Relaxed point defects in SrIn2O4 (Pnma)

Each is one defect in a periodic cell, named by the atoms that it adds and removes. Nearby atoms may have rearranged, and its site needn't be the most stable one. Unless it was free, the lattice is the bulk crystal's, which may come from another functional.

One interstitial Cu atom (CuIn24O48Sr12), relaxed in r2SCAN with the lattice free:
85
Lattice="9.8663 0 0.0263 -9.8663 -9.8911 -0.0264 -19.7635 0 -11.7091" pbc="T T T"
O -18.572 -7.421 -11.448
O -18.54 -4.19 -11.342
O -18.54 -0.761 -11.342
O -25.48 -7.421 -10.856
O -15.601 -4.116 -10.818
O -15.601 -0.835 -10.818
In -20.569 -7.421 -10.473
In -24.01 -9.069 -10.419
In -14.144 -5.773 -10.393
In -20.578 -4.137 -10.414
In -14.124 -2.476 -10.401
In -10.712 -0.814 -10.387
Sr -17.329 -9.053 -9.902
Sr -17.329 -5.79 -9.902
O -22.665 -7.421 -9.774
O -12.798 -4.128 -9.722
Sr -17.256 -2.476 -9.737
O -12.798 -0.823 -9.722
O -19.991 -9.049 -9.173
O -19.991 -5.793 -9.173
O -10.088 -2.476 -9.137
O -15.061 -9.073 -8.387
O -15.061 -5.77 -8.387
O -15.051 -2.476 -8.372
O -17.716 -7.421 -7.833
O -7.853 -4.125 -7.759
O -7.853 -0.826 -7.759
Sr -12.454 -9.053 -7.65
Sr -12.454 -5.79 -7.65
Sr -12.461 -2.476 -7.646
In -19.081 -9.049 -7.211
In -9.215 -5.794 -7.184
In -15.641 -7.421 -7.1
In -15.625 -4.131 -7.076
In -9.232 -2.476 -7.148
In -5.759 -0.82 -7.049
O -10.718 -4.135 -6.8
O -10.718 -0.816 -6.8
O -10.717 -7.421 -6.731
O -13.675 -7.421 -6.113
O -13.635 -4.127 -6.09
O -3.769 -0.825 -6.063
O -16.036 -9.07 -5.611
O -6.17 -5.772 -5.584
O -6.16 -2.476 -5.572
O -9.12 -9.055 -5.048
O -9.12 -5.787 -5.048
O -9.157 -2.476 -5
In -10.708 -4.254 -4.709
In -0.842 -0.697 -4.683
In -14.059 -9.058 -4.62
In -10.574 -7.421 -4.569
In -4.193 -5.785 -4.593
In -4.176 -2.476 -4.58
Sr -7.381 -7.421 -4.057
Sr -7.385 -4.146 -4.071
Sr -7.385 -0.805 -4.071
O -11.98 -9.022 -3.942
O -11.98 -5.821 -3.942
O -2.041 -2.476 -3.93
O -4.771 -7.421 -3.303
O -4.725 -4.128 -3.303
O -4.725 -0.823 -3.303
Cu 0.052 -2.476 -2.915
O 0.121 -4.308 -2.656
O 0.121 -0.644 -2.656
O -9.658 -7.421 -2.564
O -6.991 -9.082 -1.947
O -6.991 -5.761 -1.947
O 2.94 -2.476 -1.863
Sr -2.415 -7.421 -1.783
Sr -2.394 -4.138 -1.753
Sr -2.394 -0.814 -1.753
In -5.637 -7.421 -1.305
In -5.592 -4.133 -1.301
In 4.274 -0.818 -1.275
In -9.067 -9.043 -1.238
In 0.799 -5.799 -1.212
O -4.135 -9.065 -0.87
O -4.135 -5.778 -0.87
In 1.036 -2.476 -0.806
O 5.771 -2.476 -0.841
O -1.179 -9.077 -0.233
O -1.179 -5.765 -0.233
O -1.132 -2.476 -0.165

One O vacancy (In24O47Sr12, charge +2), loosely relaxed in HSE06:
83
Lattice="0 -9.8275 0 -9.8497 0 0 0 0 -11.5315" pbc="T T T"
O -8.676 -7.372 -11.301
O -8.68 -4.094 -11.282
O -8.676 -0.816 -11.302
O -5.706 -4.094 -10.655
O -5.642 -7.472 -10.617
O -5.643 -0.717 -10.617
In -4.06 -9.009 -10.472
In -0.801 -7.367 -10.3
In -0.808 -4.094 -10.293
In -0.802 -0.822 -10.3
In -4.242 -5.739 -10.229
In -4.242 -2.45 -10.229
Sr -7.512 -9.008 -9.878
Sr -7.446 -5.733 -9.786
Sr -7.447 -2.456 -9.786
O -2.923 -7.419 -9.563
O -2.911 -4.094 -9.59
O -2.923 -0.77 -9.563
O -0.205 -9.008 -9.026
O -0.231 -5.739 -9.019
O -0.231 -2.45 -9.019
O -5.18 -5.761 -8.256
O -5.181 -2.429 -8.256
O -7.759 -7.39 -7.724
O -7.809 -4.094 -7.684
O -7.759 -0.798 -7.723
Sr -2.385 -9.008 -7.503
Sr -2.514 -5.73 -7.508
Sr -2.515 -2.459 -7.508
In -9.114 -9.008 -7.051
In -9.174 -5.72 -7.055
In -9.174 -2.468 -7.055
In -5.737 -4.095 -6.984
In -5.812 -7.221 -6.857
In -5.811 -0.968 -6.857
O -0.756 -7.373 -6.63
O -0.794 -4.094 -6.616
O -0.755 -0.816 -6.629
O -3.801 -7.403 -6.095
O -3.801 -0.787 -6.094
O -3.768 -4.095 -6.006
O -6.11 -9.008 -5.686
O -6.129 -5.684 -5.456
O -6.128 -2.506 -5.457
O -9.02 -9.008 -4.916
O -9.048 -5.736 -4.918
O -9.047 -2.453 -4.918
In -4.116 -9.008 -4.574
In -0.66 -7.371 -4.495
In -4.118 -5.716 -4.516
In -0.681 -4.095 -4.48
In -4.117 -2.474 -4.516
In -0.659 -0.818 -4.495
Sr -7.358 -4.094 -3.954
O -2.03 -9.008 -3.915
Sr -7.357 -7.365 -3.947
O -2.037 -5.745 -3.882
O -2.037 -2.446 -3.882
Sr -7.356 -0.824 -3.947
O -4.736 -7.379 -3.317
O -4.736 -0.811 -3.317
O -4.675 -4.094 -3.221
O -9.63 -7.369 -2.507
O -9.644 -4.095 -2.498
O -9.63 -0.82 -2.507
O -6.96 -9.008 -1.883
O -6.961 -5.741 -1.873
O -6.961 -2.449 -1.873
Sr -2.384 -7.357 -1.809
Sr -2.385 -0.833 -1.809
Sr -2.41 -4.094 -1.738
In -5.604 -7.368 -1.293
In -5.608 -4.095 -1.265
In -5.604 -0.821 -1.293
In -9.08 -9.008 -1.235
In -9.068 -5.727 -1.214
In -9.069 -2.462 -1.215
O -4.111 -9.008 -1.001
O -4.147 -5.764 -0.833
O -4.148 -2.426 -0.833
O -1.236 -9.009 -0.218
O -1.205 -5.742 -0.221
O -1.205 -2.448 -0.222

One O vacancy (In24O47Sr12, charge +1, atomic moments summing to 0.5 μB), relaxed in HSE06:
83
Lattice="0 -9.8275 0 -9.8497 0 0 0 0 -11.5315" pbc="T T T"
O -8.676 -7.367 -11.295
O -8.678 -4.091 -11.282
O -8.676 -0.813 -11.295
O -5.722 -4.09 -10.666
O -5.692 -7.424 -10.639
O -5.691 -0.757 -10.639
In -4.174 -9.005 -10.351
In -0.809 -7.364 -10.307
In -0.809 -4.091 -10.299
In -0.808 -0.818 -10.307
In -4.25 -5.726 -10.231
In -4.25 -2.456 -10.231
Sr -7.518 -9.004 -9.833
Sr -7.451 -5.73 -9.775
Sr -7.452 -2.451 -9.775
O -2.919 -7.395 -9.588
O -2.903 -4.09 -9.604
O -2.918 -0.788 -9.589
O -0.229 -9.005 -9.023
O -0.242 -5.735 -9.022
O -0.24 -2.448 -9.021
O -5.167 -5.745 -8.265
O -5.169 -2.438 -8.265
O -7.798 -7.376 -7.702
O -7.817 -4.091 -7.684
O -7.796 -0.806 -7.701
Sr -2.436 -9.004 -7.503
Sr -2.521 -5.728 -7.518
Sr -2.521 -2.454 -7.518
In -9.174 -5.723 -7.052
In -9.173 -2.46 -7.052
In -9.136 -9.005 -7.046
In -5.733 -4.091 -6.987
In -5.757 -7.322 -6.939
In -5.756 -0.859 -6.939
O -0.774 -7.371 -6.62
O -0.797 -4.09 -6.616
O -0.774 -0.812 -6.619
O -3.761 -7.387 -6.043
O -3.755 -4.091 -6.009
O -3.76 -0.794 -6.043
O -6.112 -9.004 -5.559
O -6.115 -5.721 -5.507
O -6.116 -2.461 -5.507
O -9.039 -9.005 -4.91
O -9.049 -5.729 -4.915
O -9.048 -2.454 -4.914
In -4.118 -9.005 -4.545
In -0.667 -7.366 -4.483
In -4.126 -5.721 -4.532
In -0.678 -4.092 -4.479
In -4.126 -2.461 -4.533
In -0.667 -0.818 -4.482
Sr -7.337 -7.362 -3.978
Sr -7.335 -4.091 -3.989
Sr -7.336 -0.819 -3.979
O -2.028 -9.005 -3.874
O -2.037 -5.735 -3.867
O -2.037 -2.449 -3.868
O -4.709 -7.368 -3.279
O -4.707 -0.815 -3.278
O -4.697 -4.091 -3.244
O -9.625 -7.364 -2.506
O -9.633 -4.091 -2.501
O -9.626 -0.819 -2.506
O -6.961 -9.005 -1.891
O -6.962 -5.734 -1.89
O -6.963 -2.449 -1.89
Sr -2.397 -7.359 -1.783
Sr -2.41 -4.091 -1.754
Sr -2.398 -0.823 -1.782
In -5.608 -7.366 -1.288
In -5.613 -4.092 -1.275
In -5.608 -0.817 -1.289
In -9.07 -9.005 -1.238
In -9.062 -5.726 -1.218
In -9.063 -2.457 -1.218
O -4.123 -9.005 -0.914
O -4.146 -5.746 -0.834
O -4.146 -2.437 -0.834
O -1.208 -9.005 -0.233
O -1.203 -5.733 -0.233
O -1.203 -2.45 -0.233

One O vacancy (In24O47Sr12), relaxed in HSE06:
83
Lattice="0 -9.8275 0 -9.8497 0 0 0 0 -11.5315" pbc="T T T"
O -8.683 -7.366 -11.296
O -8.675 -4.094 -11.288
O -8.682 -0.822 -11.297
O -5.741 -7.386 -10.652
O -5.732 -4.094 -10.68
O -5.739 -0.802 -10.651
In -0.819 -7.368 -10.313
In -0.809 -4.094 -10.309
In -0.818 -0.821 -10.312
In -4.284 -9.008 -10.201
In -4.253 -5.727 -10.239
In -4.253 -2.462 -10.239
Sr -7.537 -9.009 -9.818
Sr -7.453 -5.733 -9.766
Sr -7.453 -2.455 -9.765
O -2.91 -7.376 -9.597
O -2.896 -4.094 -9.619
O -2.908 -0.814 -9.599
O -0.24 -9.008 -9.026
O -0.245 -5.735 -9.028
O -0.24 -2.454 -9.028
O -5.148 -5.735 -8.277
O -5.151 -2.455 -8.279
O -7.82 -7.374 -7.698
O -7.817 -4.095 -7.684
O -7.82 -0.814 -7.699
Sr -2.444 -9.007 -7.502
Sr -2.523 -5.731 -7.524
Sr -2.522 -2.456 -7.523
In -5.692 -7.442 -7.052
In -9.167 -5.731 -7.054
In -9.164 -2.457 -7.053
In -5.69 -0.745 -7.057
In -9.14 -9.008 -7.044
In -5.721 -4.094 -6.995
O -0.775 -7.371 -6.614
O -0.79 -4.093 -6.619
O -0.775 -0.818 -6.613
O -3.719 -7.387 -6.018
O -3.737 -4.094 -6.012
O -3.719 -0.801 -6.017
O -6.093 -5.758 -5.552
O -6.093 -2.43 -5.553
O -6.102 -9.006 -5.477
O -9.046 -9.008 -4.907
O -9.046 -5.728 -4.915
O -9.045 -2.461 -4.914
In -4.127 -5.737 -4.554
In -4.127 -2.451 -4.554
In -4.114 -9.007 -4.535
In -0.67 -7.367 -4.476
In -0.675 -4.094 -4.481
In -0.67 -0.822 -4.475
Sr -7.311 -7.364 -4.017
Sr -7.318 -4.094 -4.022
Sr -7.311 -0.824 -4.021
O -2.032 -5.732 -3.859
O -2.032 -2.457 -3.859
O -2.022 -9.008 -3.847
O -4.702 -4.094 -3.265
O -4.678 -7.368 -3.248
O -4.678 -0.82 -3.248
O -9.622 -7.365 -2.507
O -9.624 -4.094 -2.506
O -9.622 -0.824 -2.507
O -6.961 -9.007 -1.902
O -6.959 -5.736 -1.911
O -6.958 -2.453 -1.91
Sr -2.413 -7.371 -1.762
Sr -2.412 -4.094 -1.768
Sr -2.413 -0.817 -1.762
In -5.607 -7.376 -1.277
In -5.615 -4.094 -1.288
In -5.607 -0.813 -1.277
In -9.063 -9.008 -1.244
In -9.054 -5.729 -1.227
In -9.054 -2.46 -1.228
O -4.139 -9.008 -0.819
O -4.143 -5.738 -0.841
O -4.143 -2.452 -0.841
O -1.19 -9.008 -0.248
O -1.198 -5.732 -0.247
O -1.197 -2.456 -0.247
